Relaxed crystal structures

CdZnMo2N4 (P-3m1), relaxed in r2SCAN:
{"group": "P-3m1", "cell": {"a": 2.937, "c": 11.236}, "sites": [["Cd", "1a", 0, 0, 0], ["Zn", "1b", 0, 0, 0.5], ["Mo", "2d", "2/3", "1/3", 0.2634], ["N", "2d", "1/3", "2/3", 0.1516], ["N", "2d", "1/3", "2/3", 0.3778]]}

CdSn2GeSe4 (R3m), relaxed in r2SCAN:
{"group": "R3m", "cell": {"a": 4.172, "c": 43.406}, "sites": [["Cd", "3a", 0, 0, 0.6929], ["Ge", "3a", 0, 0, 0.8682], ["Sn", "3a", 0, 0, 0.4548], ["Sn", "3a", 0, 0, 0.2819], ["Se", "3a", 0, 0, 0.0011], ["Se", "3a", 0, 0, 0.7543], ["Se", "3a", 0, 0, 0.1721], ["Se", "3a", 0, 0, 0.5804]]}

Tl2CdSiTe4 (I-42m), relaxed in r2SCAN:
{"group": "I-42m", "cell": {"a": 8.574, "c": 7.118}, "sites": [["Si", "2a", 0, 0, 0], ["Cd", "2b", 0, 0, 0.5], ["Tl", "4c", 0, 0.5, 0], ["Te", "8i", 0.1673, 0.1673, 0.216]]}

CdIn2SiTe4 (I-42m), relaxed in r2SCAN:
{"group": "I-42m", "cell": {"a": 8.514, "c": 7.036}, "sites": [["Si", "2a", 0, 0, 0], ["Cd", "2b", 0, 0, 0.5], ["In", "4c", 0, 0.5, 0], ["Te", "8i", 0.1695, 0.1695, 0.2159]]}

MgCdZn2As4 (P21), relaxed in r2SCAN:
{"group": "P2_1", "cell": {"a": 5.736, "b": 7.612, "c": 7.781, "beta": 89.93}, "sites": [["Cd", "2a", 0.4742, 0.115, 0.5988], ["Zn", "2a", 0.5348, 0.8624, 0.8756], ["Mg", "2a", 0.0145, 0.848, 0.1], ["Zn", "2a", 0.9512, 0.0906, 0.3824], ["As", "2a", 0.1526, 0.0372, 0.8406], ["As", "2a", 0.8769, 0.8937, 0.6479], ["As", "2a", 0.3413, 0.9209, 0.3335], ["As", "2a", 0.6285, 0.0545, 0.1418]]}

MgCdZn2P4 (P21), relaxed in r2SCAN:
{"group": "P2_1", "cell": {"a": 5.485, "b": 7.345, "c": 7.517, "beta": 89.86}, "sites": [["Cd", "2a", 0.4814, 0.117, 0.5982], ["Zn", "2a", 0.5306, 0.8567, 0.8769], ["Mg", "2a", 0.0163, 0.8405, 0.0963], ["Zn", "2a", 0.9606, 0.0889, 0.3807], ["P", "2a", 0.1474, 0.0291, 0.8318], ["P", "2a", 0.8857, 0.896, 0.6526], ["P", "2a", 0.3503, 0.9263, 0.3265], ["P", "2a", 0.6236, 0.0462, 0.1453]]}

PtCdAs2P4 (Pnnn), relaxed in r2SCAN:
{"group": "Pnnn", "origin": 1, "cell": {"a": 8.745, "b": 8.52, "c": 8.64}, "sites": [["Cd", "4e", 0.25, 0.25, 0.25], ["Pt", "4f", 0.75, 0.75, 0.75], ["As", "8m", 0.9914, 0.3569, 0.1391], ["P", "8m", 0.3714, 0.1286, 0.9905], ["P", "8m", 0.1262, 0.9899, 0.3705]]}

BeCdZn2P4 (P21), relaxed in r2SCAN:
{"group": "P2_1", "cell": {"a": 5.377, "b": 6.946, "c": 7.339, "beta": 90.04}, "sites": [["Cd", "2a", 0.441, 0.117, 0.5983], ["Zn", "2a", 0.5056, 0.8729, 0.8827], ["Be", "2a", 0.0071, 0.8798, 0.1145], ["Zn", "2a", 0.9573, 0.1074, 0.386], ["P", "2a", 0.101, 0.0639, 0.8704], ["P", "2a", 0.8708, 0.9204, 0.6625], ["P", "2a", 0.3373, 0.9213, 0.3092], ["P", "2a", 0.6373, 0.0513, 0.1457]]}

Cu2CdSiP4 (Pc), relaxed in r2SCAN:
{"group": "Pc", "cell": {"a": 5.315, "b": 6.92, "c": 7.347, "beta": 91.73}, "sites": [["Cd", "2a", 0.46, 0.8798, 0.855], ["Cu", "2a", 0.539, 0.6613, 0.1399], ["Si", "2a", 0.0277, 0.6337, 0.4024], ["Cu", "2a", 0.9984, 0.8608, 0.6675], ["P", "2a", 0.1372, 0.8093, 0.1477], ["P", "2a", 0.8879, 0.6794, 0.9385], ["P", "2a", 0.3812, 0.6434, 0.5908], ["P", "2a", 0.659, 0.7966, 0.4296]]}

BeCdZn2P4 (Pc), relaxed in r2SCAN:
{"group": "Pc", "cell": {"a": 5.42, "b": 6.989, "c": 7.285, "beta": 90.01}, "sites": [["Cd", "2a", 0.46, 0.8869, 0.855], ["Zn", "2a", 0.5204, 0.6423, 0.1384], ["Zn", "2a", 0.0306, 0.6198, 0.3571], ["Be", "2a", 0.9808, 0.8498, 0.6288], ["P", "2a", 0.1065, 0.8425, 0.1022], ["P", "2a", 0.8822, 0.6992, 0.8911], ["P", "2a", 0.351, 0.6655, 0.5851], ["P", "2a", 0.6487, 0.7925, 0.4186]]}
